Relaxed crystal structures

CsSc3Te4 (R-3m), relaxed in r2SCAN:
{"group": "R-3m", "cell": {"a": 4.294, "c": 46.501}, "sites": [["Cs", "3b", 0, 0, 0.5], ["Sc", "3a", 0, 0, 0], ["Sc", "6c", 0, 0, 0.0722], ["Te", "6c", 0, 0, 0.3688], ["Te", "6c", 0, 0, 0.2276]]}

CsYSc2Te4 (R-3m), relaxed in r2SCAN:
{"group": "R-3m", "cell": {"a": 4.323, "c": 47.497}, "sites": [["Cs", "3b", 0, 0, 0.5], ["Y", "3a", 0, 0, 0], ["Sc", "6c", 0, 0, 0.0747], ["Te", "6c", 0, 0, 0.372], ["Te", "6c", 0, 0, 0.2262]]}

CsSc2ZrSbTe3 (R3m), relaxed in r2SCAN:
{"group": "R3m", "cell": {"a": 4.297, "c": 46.311}, "sites": [["Cs", "3a", 0, 0, 0.4991], ["Zr", "3a", 0, 0, -0.0003], ["Sc", "3a", 0, 0, 0.0712], ["Sc", "3a", 0, 0, 0.9279], ["Sb", "3a", 0, 0, 0.368], ["Te", "3a", 0, 0, 0.6305], ["Te", "3a", 0, 0, 0.7718], ["Te", "3a", 0, 0, 0.2276]]}

CsSc2ZrSbTe3 (R3m), relaxed in r2SCAN:
{"group": "R3m", "cell": {"a": 4.241, "c": 46.67}, "sites": [["Cs", "3a", 0, 0, 0.4994], ["Zr", "3a", 0, 0, 0.0006], ["Sc", "3a", 0, 0, 0.7373], ["Sc", "3a", 0, 0, 0.2625], ["Sb", "3a", 0, 0, 0.3689], ["Te", "3a", 0, 0, 0.631], ["Te", "3a", 0, 0, 0.1057], ["Te", "3a", 0, 0, 0.8945]]}

CsSc2ThAsTe3 (R3m), relaxed in r2SCAN:
{"group": "R3m", "cell": {"a": 4.237, "c": 47.66}, "sites": [["Cs", "3a", 0, 0, 0.4927], ["Th", "3a", 0, 0, 0.0007], ["Sc", "3a", 0, 0, 0.7331], ["Sc", "3a", 0, 0, 0.9204], ["As", "3a", 0, 0, 0.3698], ["Te", "3a", 0, 0, 0.6231], ["Te", "3a", 0, 0, 0.1011], ["Te", "3a", 0, 0, 0.2206]]}

CsPaSc2As2Te2 (R-3m), relaxed in r2SCAN:
{"group": "R-3m", "cell": {"a": 4.117, "c": 46.805}, "sites": [["Cs", "3b", 0, 0, 0.5], ["Pa", "3a", 0, 0, 0], ["Sc", "6c", 0, 0, 0.2642], ["As", "6c", 0, 0, 0.3702], ["Te", "6c", 0, 0, 0.1052]]}

CsSc2ZrAsTe3 (R3m), relaxed in r2SCAN:
{"group": "R3m", "cell": {"a": 4.1, "c": 47.047}, "sites": [["Cs", "3a", 0, 0, 0.4931], ["Sc", "3a", 0, 0, 0.0017], ["Sc", "3a", 0, 0, 0.7302], ["Zr", "3a", 0, 0, 0.9255], ["As", "3a", 0, 0, 0.3644], ["Te", "3a", 0, 0, 0.6294], ["Te", "3a", 0, 0, 0.0996], ["Te", "3a", 0, 0, 0.2217]]}

Cs2Sc5Th3As4Te6 (R-3m), relaxed in r2SCAN:
{"group": "R-3m", "cell": {"a": 4.231, "c": 114.179}, "sites": [["Th", "3a", 0, 0, 0], ["As", "6c", 0, 0, 0.3487], ["Th", "6c", 0, 0, 0.6971], ["As", "6c", 0, 0, 0.0459], ["Sc", "6c", 0, 0, 0.392], ["Te", "6c", 0, 0, 0.7398], ["Cs", "6c", 0, 0, 0.0976], ["Te", "6c", 0, 0, 0.7896], ["Sc", "6c", 0, 0, 0.4701], ["Te", "6c", 0, 0, 0.152], ["Sc", "3b", 0, 0, 0.5]]}

CsYSc2Te4 (R3m), relaxed in r2SCAN:
{"group": "R3m", "cell": {"a": 4.367, "c": 46.956}, "sites": [["Cs", "3a", 0, 0, 0.5042], ["Sc", "3a", 0, 0, -0.0005], ["Y", "3a", 0, 0, 0.0744], ["Sc", "3a", 0, 0, 0.9296], ["Te", "3a", 0, 0, 0.368], ["Te", "3a", 0, 0, 0.6322], ["Te", "3a", 0, 0, 0.7775], ["Te", "3a", 0, 0, 0.2304]]}

CsSc2ThAsTe3 (P-3m1), relaxed in r2SCAN:
{"group": "P-3m1", "cell": {"a": 4.299, "c": 31.164}, "sites": [["Sc", "1a", 0, 0, 0], ["As", "2d", "1/3", "2/3", 0.0451], ["Th", "2d", "1/3", "2/3", 0.9039], ["Te", "2c", 0, 0, 0.1608], ["Cs", "2d", "1/3", "2/3", 0.2514], ["Te", "2d", "1/3", "2/3", 0.6578], ["Sc", "2c", 0, 0, 0.3922], ["Te", "2d", "1/3", "2/3", 0.4471], ["Sc", "1b", 0, 0, 0.5]]}

CsSc2ThAsTe3 (P-3m1), relaxed in r2SCAN:
{"group": "P-3m1", "cell": {"a": 4.252, "c": 31.68}, "sites": [["Sc", "1a", 0, 0, 0], ["Te", "2d", "1/3", "2/3", 0.0532], ["Sc", "2c", 0, 0, 0.1124], ["As", "2d", "1/3", "2/3", 0.8481], ["Th", "2d", "1/3", "2/3", 0.2053], ["Te", "2c", 0, 0, 0.2692], ["Cs", "2d", "1/3", "2/3", 0.6413], ["Te", "2d", "1/3", "2/3", 0.4484], ["Sc", "1b", 0, 0, 0.5]]}
